Relaxed structures: F-43m InSb(110) on F-43m YPtSb(110)

3 cells of InSb(110) on 3 of YPtSb(110), with [1-1-2] along [1-1-2]; the film is strained by +0.6% and +0.6% in the plane and −0.3% along its normal. The learned potential PET-MAD placed the film on the substrate, for up to three pairs of terminations. DFT then relaxed up to 6 Å on each side of the interface, with the rest of the substrate held and the rest of the film rigid, and the same atoms of each slab alone.

The interface (30 In, 30 Pt, 60 Sb and 30 Y atoms), relaxed in r2SCAN+rVV10:
150
Lattice="4.6425 6.5655 0 -9.285 6.5655 0 0 0 57.6" pbc="T T F"
Sb -6.965 6.561 6.64
Sb -2.322 6.561 6.64
Sb 2.32 6.561 6.64
Y -2.319 3.272 6.74
Y -6.962 9.838 6.74
Y -2.319 9.838 6.74
Pt -4.64 4.957 6.935
Pt 0.002 4.957 6.935
Pt -4.64 11.523 6.935
Pt -2.324 1.679 9.044
Pt -6.966 8.244 9.044
Pt -2.324 8.244 9.044
Y 0 0.022 9.064
Sb -0.001 3.266 9.07
Y -4.642 6.588 9.064
Y 0 6.588 9.064
Sb -4.643 9.832 9.07
Sb -0.001 9.832 9.07
Y -2.321 3.283 11.382
Y 2.321 3.283 11.382
Pt -4.643 4.924 11.382
Pt 0 4.924 11.382
Sb -6.964 6.566 11.382
Sb -2.321 6.566 11.382
Sb 2.321 6.565 11.382
Y -2.321 9.848 11.382
Pt -4.643 11.49 11.382
Y 0 0 13.703
Pt -2.321 1.641 13.703
Sb -4.643 3.283 13.703
Sb 0 3.283 13.703
Y -4.643 6.566 13.703
Y 0 6.566 13.703
Pt -6.964 8.207 13.703
Pt -2.321 8.207 13.703
Sb -4.643 9.848 13.703
Y -2.321 3.283 16.024
Y 2.321 3.283 16.024
Pt -4.643 4.924 16.024
Pt 0 4.924 16.024
Sb -6.964 6.566 16.024
Sb -2.321 6.566 16.024
Sb 2.321 6.565 16.024
Y -2.321 9.848 16.024
Pt -4.643 11.49 16.024
Y 0 0 18.346
Pt -2.321 1.641 18.346
Sb -4.643 3.283 18.346
Sb 0 3.283 18.346
Y -4.643 6.566 18.346
Y 0 6.566 18.346
Pt -6.964 8.207 18.346
Pt -2.321 8.207 18.346
Sb -4.643 9.848 18.346
Y -2.321 3.283 20.667
Y 2.321 3.283 20.667
Pt -4.643 4.924 20.667
Pt 0 4.924 20.667
Sb -6.964 6.566 20.667
Sb -2.321 6.566 20.667
Sb 2.321 6.565 20.667
Y -2.321 9.848 20.667
Pt -4.643 11.49 20.667
Y 0 0 22.988
Pt -2.321 1.641 22.988
Sb -4.643 3.283 22.988
Sb 0 3.283 22.988
Y -4.643 6.566 22.988
Y 0 6.566 22.988
Pt -6.964 8.207 22.988
Pt -2.321 8.207 22.988
Sb -4.643 9.848 22.988
Y -2.305 3.26 25.323
Y 2.309 3.284 25.307
Pt -4.63 4.91 25.316
Pt -0.013 4.939 25.29
Sb 2.311 6.538 25.322
Sb -6.963 6.588 25.328
Sb -2.323 6.564 25.304
Y -2.313 9.875 25.267
Pt -4.644 11.553 25.315
Pt -2.316 8.118 27.528
Pt 2.298 8.137 27.541
Sb -4.563 9.832 27.464
Pt -6.942 8.149 27.593
Sb -0.046 9.655 27.575
Sb 0.058 3.249 27.682
Y -0.071 6.377 27.721
Y -4.658 6.475 27.653
Y -4.607 13.086 27.704
Sb 2.124 6.384 29.9
In -1.774 2.7 30.004
In -2.961 7.422 30.021
Sb -4.021 4.446 30.093
Sb -5.979 8.08 30.134
In -5.251 10.791 30.153
Sb -0.228 3.082 32.341
In 0.622 5.813 32.288
In -1.021 10.247 32.317
Sb -3.481 11.652 32.265
Sb -1.668 7.484 32.466
In -7.376 7.8 32.506
In -1.811 2.495 34.646
Sb -4.122 4.139 34.647
Sb 2.068 6.327 34.647
In -3.358 6.872 34.646
Sb -5.67 8.516 34.647
In -4.906 11.249 34.646
Sb -0.254 3.044 36.947
In 0.511 5.778 36.946
Sb -1.801 7.421 36.947
In -7.227 7.966 36.946
In -1.037 10.155 36.946
Sb -3.349 11.798 36.947
In -1.811 2.495 39.246
Sb -4.122 4.139 39.247
Sb 2.068 6.327 39.247
In -3.358 6.872 39.246
Sb -5.67 8.516 39.247
In -4.906 11.249 39.246
Sb -0.254 3.044 41.547
In 0.511 5.778 41.547
Sb -1.801 7.421 41.547
In -7.227 7.966 41.547
In -1.037 10.155 41.547
Sb -3.349 11.798 41.547
In -1.811 2.495 43.847
Sb -4.122 4.139 43.847
Sb 2.068 6.327 43.847
In -3.358 6.872 43.847
Sb -5.67 8.516 43.847
In -4.906 11.249 43.847
Sb -0.254 3.044 46.148
In 0.511 5.778 46.147
Sb -1.801 7.421 46.148
In -7.227 7.966 46.147
In -1.037 10.155 46.147
Sb -3.349 11.798 46.148
Sb -4.083 4.162 48.419
Sb 2.107 6.35 48.419
Sb -5.63 8.539 48.419
In -1.768 2.519 48.503
In -3.315 6.896 48.503
In -4.863 11.273 48.503
In 0.06 5.629 50.178
In -7.678 7.818 50.178
In -1.488 10.006 50.178
Sb -0.446 2.988 50.989
Sb -1.994 7.365 50.989
Sb -3.541 11.742 50.989

The strained slab of F-43m InSb(110) alone (30 In and 30 Sb atoms), relaxed in r2SCAN+rVV10:
60
Lattice="4.6425 6.5655 0 -9.285 6.5655 0 0 0 34.56" pbc="T T F"
Sb -4.309 4.052 6.676
Sb 1.882 6.241 6.677
Sb -5.856 8.429 6.677
In -2.248 2.32 7.498
In -3.795 6.696 7.498
In -5.342 11.073 7.498
In 0.574 5.786 9.162
In -7.163 7.974 9.161
In -0.973 10.163 9.161
Sb -0.2 3.049 9.267
Sb -1.748 7.427 9.267
Sb -3.295 11.803 9.267
In -1.812 2.487 11.529
Sb -4.124 4.131 11.53
Sb 2.066 6.32 11.53
In -3.36 6.864 11.529
Sb -5.671 8.508 11.53
In -4.907 11.242 11.529
Sb -0.255 3.037 13.83
In 0.509 5.77 13.83
Sb -1.803 7.414 13.83
In -7.228 7.959 13.83
In -1.038 10.147 13.83
Sb -3.35 11.791 13.83
In -1.812 2.487 16.13
Sb -4.124 4.131 16.13
Sb 2.066 6.32 16.13
In -3.36 6.864 16.13
Sb -5.671 8.508 16.13
In -4.907 11.242 16.13
Sb -0.255 3.037 18.43
In 0.509 5.77 18.43
Sb -1.803 7.414 18.43
In -7.228 7.959 18.43
In -1.038 10.147 18.43
Sb -3.35 11.791 18.43
In -1.812 2.487 20.73
Sb -4.124 4.131 20.731
Sb 2.066 6.32 20.731
In -3.36 6.864 20.73
Sb -5.671 8.508 20.731
In -4.907 11.242 20.73
Sb -0.255 3.037 23.031
In 0.509 5.77 23.03
Sb -1.803 7.414 23.031
In -7.228 7.959 23.03
In -1.038 10.147 23.03
Sb -3.35 11.791 23.031
Sb -4.085 4.154 25.302
Sb 2.105 6.343 25.302
Sb -5.632 8.531 25.302
In -1.769 2.511 25.386
In -3.317 6.888 25.386
In -4.864 11.265 25.386
In 0.058 5.622 27.062
In -7.679 7.81 27.062
In -1.489 9.999 27.062
Sb -0.448 2.981 27.872
Sb -1.996 7.358 27.872
Sb -3.543 11.735 27.872
